Relaxed structures from a DFT study of these cases:
- a Ga dangling bond (backed by two As and one O) with Mg in place of the Ga near the interface of Al2O3 on Ga-terminated GaAs(001)
- a Ga dangling bond (backed by two As and one O) near the interface of Al2O3 on Ga-terminated GaAs(001)

They can include metastable forms and reference structures, such as a clean host or a free molecule. Learned potentials proposed many of the starting structures, and made any amorphous part.

A periodic cell (Al56As48Ga55HMgO95), relaxed in HSE06:
256
Lattice="11.3358 0 0 0 11.3358 0 -0.0466 0.1965 31.2178" pbc="T T T"
Ga 8.666 8.68 0.144
O 1.743 4.076 0.225
Ga 2.588 8.819 0.238
Ga 8.167 2.741 0.273
Ga 5.798 5.493 0.326
Ga 0.134 11.242 0.303
Ga 5.264 0.47 0.503
Ga 2.854 2.894 0.979
As 9.804 4.298 1.386
As 1.249 7.157 1.468
As 7.051 7.268 1.478
As 4.087 10.064 1.719
As 9.876 10.056 1.723
As 1.313 1.334 1.909
As 6.95 1.47 1.885
As 4.353 4.443 1.95
Ga 8.433 5.741 2.915
Ga 11.193 2.963 2.989
Ga 2.665 5.838 3.027
Ga 11.267 8.531 3.044
Ga 5.587 8.6 3
Ga 8.425 0.035 3.189
Ga 5.67 2.968 3.337
Ga 2.75 11.349 3.303
As 1.291 4.353 4.441
As 9.81 7.131 4.437
As 4.122 7.228 4.447
As 9.807 1.564 4.495
As 6.963 9.96 4.523
As 4.162 1.515 4.611
As 7.095 4.444 4.568
As 1.275 9.926 4.577
Ga 11.204 0.099 5.906
Ga 2.686 2.949 5.934
Ga 11.219 5.747 5.894
Ga 5.532 5.805 5.888
Ga 8.395 8.535 5.905
Ga 5.577 0.074 5.975
Ga 8.425 2.947 5.965
Ga 2.732 8.568 5.961
As 1.274 1.507 7.34
As 4.12 4.378 7.318
As 1.286 7.161 7.341
As 6.938 7.182 7.345
As 9.786 10.006 7.311
As 6.982 1.527 7.353
As 9.821 4.356 7.362
As 4.127 10.002 7.358
Ga 5.526 2.946 8.741
Ga 8.346 5.745 8.748
Ga 11.206 8.604 8.749
Ga 2.691 0.077 8.753
Ga 8.384 0.083 8.751
Ga 11.193 2.913 8.772
Ga 2.695 5.764 8.765
Ga 5.531 8.6 8.781
As 4.107 1.506 10.131
As 9.744 7.195 10.132
As 9.77 1.499 10.193
As 1.257 4.35 10.154
As 6.934 4.345 10.189
As 4.092 7.195 10.189
As 1.278 10.012 10.2
As 6.948 10.034 10.165
Ga 2.658 2.899 11.518
Ga 11.137 5.769 11.539
Ga 5.541 0.129 11.572
Ga 11.193 0.1 11.622
Ga 8.321 2.891 11.617
Ga 5.509 5.786 11.6
Ga 8.328 8.587 11.574
Ga 2.683 8.594 11.652
As 4.071 4.283 12.9
As 1.261 1.567 13.018
As 9.733 4.358 12.976
As 1.198 7.131 12.991
As 6.911 7.219 13.022
As 9.742 9.995 12.987
As 4.159 10.06 13
As 6.88 1.524 13.079
Ga 2.609 5.603 14.297
Ga 2.771 0.189 14.369
Ga 11.156 3.009 14.432
Ga 8.216 5.66 14.397
Ga 11.122 8.569 14.413
Ga 8.323 11.379 14.42
Ga 5.454 3.038 14.474
Ga 5.498 8.628 14.499
As 3.959 7.057 15.589
As 1.323 10.066 15.64
As 9.716 1.552 15.781
As 9.68 7.065 15.797
As 6.632 4.596 15.896
As 4.022 1.626 15.956
As 1.258 4.338 15.961
As 7.034 9.998 15.994
Ga 7.997 2.931 16.862
Ga 0.055 0.27 16.975
Ga 2.48 8.372 16.965
Ga 5.67 0.315 17.186
Ga 0.005 6.043 17.273
Ga 8.32 8.267 17.41
Ga 2.353 2.708 17.549
O 0.878 7.677 17.803
O 6.838 1.706 17.907
Mg 4.994 6.927 17.86
O 1.222 1.278 18.15
O 6.734 7.752 18.181
O 3.76 8.429 18.297
O 10.984 10.565 18.443
O 8.601 3.617 18.473
O 4.658 11.004 18.659
O 9.614 8.162 18.831
O 11.16 5.073 18.875
Al 0.087 8.89 18.86
O 2.885 3.787 19.052
O 1.832 9.929 19.447
Al 7.508 2.3 19.475
Al 9.985 3.747 19.615
Al 3.551 9.58 19.618
Al 0.953 11.446 19.575
O 5.129 6.429 19.877
Al 6.383 7.724 19.895
Al 1.266 4.719 19.967
Al 5.228 0.445 20.081
Al 4.441 3.65 20.13
O 6.353 3.734 20.076
O 9.14 2.139 20.206
O 0.328 3.11 20.227
O 6.927 0.62 20.323
O 1.963 6.424 20.294
O 7.753 6.799 20.473
O 4.424 1.955 20.639
Al 9.269 7.726 20.558
O 11.277 8.456 20.643
O 6.246 9.306 20.631
Al 7.391 5.086 20.812
O 9.14 4.673 20.931
Al 3.64 6.597 20.902
O 10.926 11.259 20.866
O 1.843 0.975 20.976
O 3.828 8.389 21.009
O 4.172 10.827 21.164
O 3.643 4.691 21.285
O 8.856 9.321 21.253
Al 7.464 10.486 21.323
Al 9.775 1.122 21.389
Al 0.667 6.945 21.468
Al 0.939 2.322 21.656
O 0.435 5.132 21.659
Al 10.523 9.77 21.678
Al 3.392 1.04 21.787
O 10.055 6.979 22.081
Al 4.978 9.306 22.121
O 8.604 0.273 22.286
Al 10.095 5.143 22.428
O 6.808 5.181 22.492
O 10.797 1.947 22.589
O 2.245 2.823 22.757
O 3.642 6.527 22.86
O 6.464 10.367 22.898
Al 3.152 4.5 23.008
O 1.139 7.619 23.037
O 6.044 7.873 22.988
O 6.728 2.108 23.309
O 4.047 0.825 23.421
O 9.054 3.846 23.402
Al 5.466 6.17 23.35
O 10.868 9.688 23.384
Al 7.256 3.799 23.549
O 3.727 9.378 23.533
O 4.758 4.374 23.691
Al 7.715 0.349 23.818
Al 2.745 7.852 23.763
Al 10.745 7.508 23.894
Al 9.895 2.447 24.043
O 10.786 5.718 24.043
Al 7.048 8.945 24.039
O 1.564 0.706 24.221
Al 5.379 1.589 24.293
Al 3.148 10.877 24.442
O 2.164 4.432 24.54
O 8.294 10.123 24.528
Al 0.472 10.681 24.521
Al 1.635 2.596 24.586
O 8.963 7.732 24.701
O 8.835 1.364 24.882
O 11.245 3.049 24.972
O 5.372 6.305 25.096
O 1.859 9.747 25.092
O 6.495 0.49 25.245
O 6.893 4.234 25.196
O 4.745 2.635 25.532
Al 5.096 4.455 25.47
Al 10.943 4.751 25.45
O 2.432 7.181 25.456
Al 9.569 9.345 25.454
O 11.159 8.154 25.587
O 6.135 8.967 25.624
O 10.651 10.772 25.824
O 4.069 11.401 25.906
Al 2.323 5.453 26
Al 1.448 8.461 26.235
O 2.087 2.285 26.358
O 9.467 5.111 26.359
Al 5.923 7.341 26.364
Al 5.701 10.532 26.404
Al 7.848 1.148 26.459
Al 9.037 7.097 26.497
Al 3.756 1.72 26.605
O 3.819 4.872 26.666
O 0.722 5.201 26.741
Al 7.68 4.576 26.75
O 7.413 6.516 26.83
O 7.969 2.779 27.06
O 8.955 8.912 27.07
O 4.675 7.248 27.602
Al 10.571 11.069 27.552
O 6.734 11.489 27.634
Al 0.902 2.293 27.749
O 9.125 0.687 27.818
O 6.093 4.54 27.789
O 2.142 8.998 27.784
O 4.865 9.848 27.861
O 0.735 0.549 28.003
O 10.713 3.159 27.991
O 10.002 6.913 27.995
Al 10.43 5.17 28.113
O 4.384 1.661 28.224
Al 4.546 5.553 28.274
Al 9.06 2.639 28.445
Al 3.796 8.537 28.419
O 11.049 9.697 28.522
O 8.653 4.514 28.744
Al 9.699 8.543 28.756
Al 4.848 11.307 28.803
Al 1.453 10.348 28.92
O 1.9 2.844 29.09
O 3.068 5.397 29.121
Al 7.72 11.451 29.238
Al 6.976 4.856 29.292
O 3.045 11.29 29.293
Al 3.155 1.717 29.528
O 0.125 5.341 29.583
O 5.712 6.027 29.732
O 8.443 9.832 29.699
Al 1.744 4.58 29.775
O 8.316 1.843 29.89
O 3.572 8.492 30.096
O 6.032 11.445 30.104
H 10.788 0.939 30.37
O 9.792 7.714 30.458
O 1.201 10.143 30.702
O 6.913 4.218 30.918
O 3.939 1.963 31.056
Ga 10.871 6.253 31.137

A periodic cell (Al56As48Ga55HMgO95), relaxed in HSE06:
256
Lattice="11.3358 0 0 0 11.3358 0 -0.0466 0.1965 31.2178" pbc="T T T"
O 1.739 4.079 0.235
Ga 8.666 8.688 0.15
Ga 2.583 8.825 0.236
Ga 8.167 2.745 0.272
Ga 5.803 5.491 0.328
Ga 0.131 11.249 0.309
Ga 5.263 0.471 0.497
Ga 2.854 2.892 0.977
As 9.804 4.298 1.387
As 1.249 7.157 1.47
As 7.053 7.266 1.482
As 4.09 10.06 1.715
As 9.878 10.056 1.731
As 1.316 1.333 1.914
As 6.95 1.468 1.882
As 4.355 4.439 1.95
Ga 8.431 5.735 2.919
Ga 11.192 2.959 2.991
Ga 2.664 5.831 3.026
Ga 11.264 8.525 3.048
Ga 5.585 8.594 3.001
Ga 8.421 0.03 3.191
Ga 5.668 2.961 3.338
Ga 2.751 11.339 3.302
As 1.29 4.345 4.442
As 9.808 7.122 4.442
As 4.119 7.219 4.448
As 9.806 1.556 4.497
As 6.961 9.951 4.524
As 4.16 1.505 4.613
As 7.093 4.435 4.571
As 1.275 9.917 4.58
Ga 11.199 0.086 5.909
Ga 2.68 2.936 5.936
Ga 11.214 5.734 5.897
Ga 5.526 5.793 5.891
Ga 8.388 8.523 5.909
Ga 5.573 0.06 5.977
Ga 8.42 2.934 5.967
Ga 2.727 8.554 5.964
As 1.27 1.491 7.344
As 4.115 4.362 7.321
As 1.281 7.144 7.344
As 6.931 7.167 7.349
As 9.782 9.99 7.314
As 6.979 1.511 7.355
As 9.818 4.339 7.365
As 4.124 9.985 7.36
Ga 5.519 2.925 8.743
Ga 8.337 5.723 8.748
Ga 2.686 0.055 8.753
Ga 8.378 0.065 8.756
Ga 11.186 2.893 8.778
Ga 2.686 5.744 8.77
Ga 5.522 8.581 8.789
Ga 11.196 8.582 8.751
As 4.104 1.481 10.133
As 9.733 7.169 10.134
As 9.764 1.477 10.201
As 1.25 4.327 10.162
As 6.929 4.32 10.191
As 4.081 7.173 10.196
As 1.271 9.987 10.198
As 6.943 10.013 10.17
Ga 2.651 2.868 11.519
Ga 11.119 5.739 11.544
Ga 5.535 0.106 11.579
Ga 8.31 2.865 11.627
Ga 5.502 5.758 11.598
Ga 8.318 8.559 11.578
Ga 11.191 11.406 11.623
Ga 2.663 8.567 11.659
As 4.068 4.251 12.897
As 1.259 1.531 13.022
As 9.722 4.327 12.991
As 1.168 7.104 12.999
As 6.896 7.191 13.024
As 4.147 10.033 12.999
As 9.743 9.961 12.986
As 6.876 1.494 13.095
Ga 2.594 5.571 14.275
Ga 2.768 0.155 14.381
Ga 11.146 2.959 14.435
Ga 8.2 5.638 14.403
Ga 11.097 8.538 14.442
Ga 8.333 11.338 14.421
Ga 5.44 3.011 14.484
Ga 5.467 8.59 14.497
As 3.915 7.029 15.577
As 1.322 10.03 15.654
As 9.722 1.498 15.8
As 9.632 7.038 15.841
As 1.26 4.289 15.942
As 6.628 4.564 15.908
As 4.02 1.594 15.971
As 7.026 9.951 15.974
Ga 8.02 2.907 16.863
Ga 0.075 0.227 17.012
Ga 2.453 8.333 17
Ga 5.728 0.309 17.15
Ga -0.003 5.968 17.243
Ga 8.185 8.195 17.452
Ga 2.352 2.685 17.568
Mg 4.983 6.75 17.821
O 0.82 7.63 17.799
O 6.871 1.69 17.915
O 1.219 1.256 18.179
O 6.61 7.727 18.241
O 3.79 8.343 18.265
O 8.642 3.591 18.464
O 11.072 10.464 18.466
O 4.798 10.936 18.639
Al 11.222 8.752 18.815
O 11.195 5.033 18.861
O 9.499 8.088 18.896
O 2.896 3.786 19.038
Al 7.556 2.31 19.488
Al 3.73 9.581 19.524
O 2.074 10.018 19.513
Al 10.005 3.772 19.637
Al 1.048 11.392 19.602
O 5.084 6.155 19.789
Al 5.343 0.427 20.047
Al 1.294 4.715 19.98
Al 6.122 7.745 19.959
Al 4.468 3.668 20.114
O 6.386 3.703 20.085
O 7.021 0.663 20.333
O 9.182 2.195 20.26
O 0.364 3.127 20.289
O 2.011 6.434 20.284
O 7.554 6.847 20.546
O 4.47 1.926 20.561
Al 9.069 7.726 20.626
O 0.048 8.488 20.596
O 6.401 9.376 20.621
Al 7.329 5.106 20.805
O 4.271 8.264 20.832
O 9.112 4.777 20.883
Al 3.683 6.498 20.879
O 10.98 11.279 20.857
O 1.901 0.977 21.018
O 4.306 10.788 21.142
O 3.587 4.624 21.312
O 8.928 9.369 21.265
Al 7.552 10.533 21.343
Al 9.831 1.138 21.404
Al 0.698 6.987 21.414
O 0.392 5.215 21.616
Al 10.611 9.757 21.631
Al 3.491 0.962 21.71
Al 0.983 2.304 21.694
O 10.004 7.059 22.071
Al 5.137 9.322 22.137
O 8.654 0.318 22.316
Al 10.069 5.21 22.397
O 6.78 5.177 22.5
O 10.838 1.935 22.626
O 2.197 2.88 22.83
O 3.667 6.575 22.814
O 6.551 10.377 22.925
Al 3.127 4.493 23.042
O 1.152 7.637 23
O 6.118 7.891 23.029
O 6.726 2.127 23.306
O 4.067 0.833 23.377
O 9.061 3.87 23.358
Al 5.474 6.198 23.37
O 3.748 9.385 23.44
O 10.894 9.683 23.359
Al 7.265 3.809 23.547
O 4.731 4.416 23.716
Al 7.732 0.376 23.829
Al 10.742 7.579 23.839
Al 2.749 7.881 23.75
Al 9.901 2.483 24.035
O 10.747 5.787 24.022
Al 7.187 8.909 24.097
O 1.584 0.715 24.24
Al 5.378 1.604 24.284
Al 3.163 10.886 24.389
Al 0.49 10.693 24.497
Al 1.615 2.629 24.602
O 2.134 4.491 24.571
O 8.335 10.198 24.596
O 8.886 7.809 24.69
O 8.838 1.418 24.89
O 11.233 3.101 24.981
O 1.88 9.715 25.01
O 5.368 6.329 25.114
O 6.496 0.524 25.25
O 6.894 4.251 25.194
Al 10.952 4.813 25.425
O 2.433 7.202 25.445
O 4.726 2.65 25.518
Al 5.093 4.473 25.484
Al 9.59 9.381 25.492
O 11.133 8.169 25.563
O 6.174 8.983 25.636
O 10.707 10.781 25.836
O 4.071 11.405 25.866
Al 2.324 5.488 26.024
Al 1.439 8.48 26.206
O 9.468 5.151 26.344
O 2.079 2.306 26.364
Al 5.927 7.366 26.376
Al 5.716 10.549 26.387
Al 7.853 1.171 26.457
Al 9.034 7.12 26.507
Al 3.745 1.718 26.585
Al 7.685 4.597 26.749
O 3.816 4.891 26.682
O 0.708 5.255 26.748
O 7.414 6.537 26.843
O 7.968 2.8 27.068
O 8.967 8.929 27.088
O 4.672 7.268 27.607
Al 10.588 11.095 27.563
O 6.737 11.504 27.636
O 2.134 9.032 27.748
O 9.133 0.703 27.812
Al 0.905 2.316 27.76
O 6.093 4.56 27.786
O 4.86 9.869 27.839
O 0.746 0.574 28.024
O 10.719 3.183 27.994
O 10.012 6.935 27.998
Al 10.452 5.194 28.101
O 4.381 1.667 28.203
Al 4.547 5.573 28.284
Al 9.065 2.666 28.447
Al 3.784 8.565 28.397
O 11.055 9.72 28.533
O 8.658 4.538 28.737
Al 9.711 8.56 28.769
Al 4.864 11.324 28.788
Al 1.462 10.363 28.924
O 1.909 2.861 29.096
O 3.072 5.413 29.137
Al 7.729 11.465 29.236
Al 6.981 4.872 29.288
O 3.057 11.298 29.291
Al 3.162 1.725 29.518
O 0.132 5.357 29.586
O 5.717 6.041 29.736
O 8.45 9.847 29.708
Al 1.749 4.593 29.787
O 8.324 1.857 29.887
O 3.536 8.51 30.068
O 6.037 11.457 30.099
H 10.779 0.948 30.382
O 9.796 7.724 30.465
O 1.204 10.16 30.706
O 6.916 4.222 30.911
O 3.943 1.968 31.05
Ga 10.871 6.258 31.14
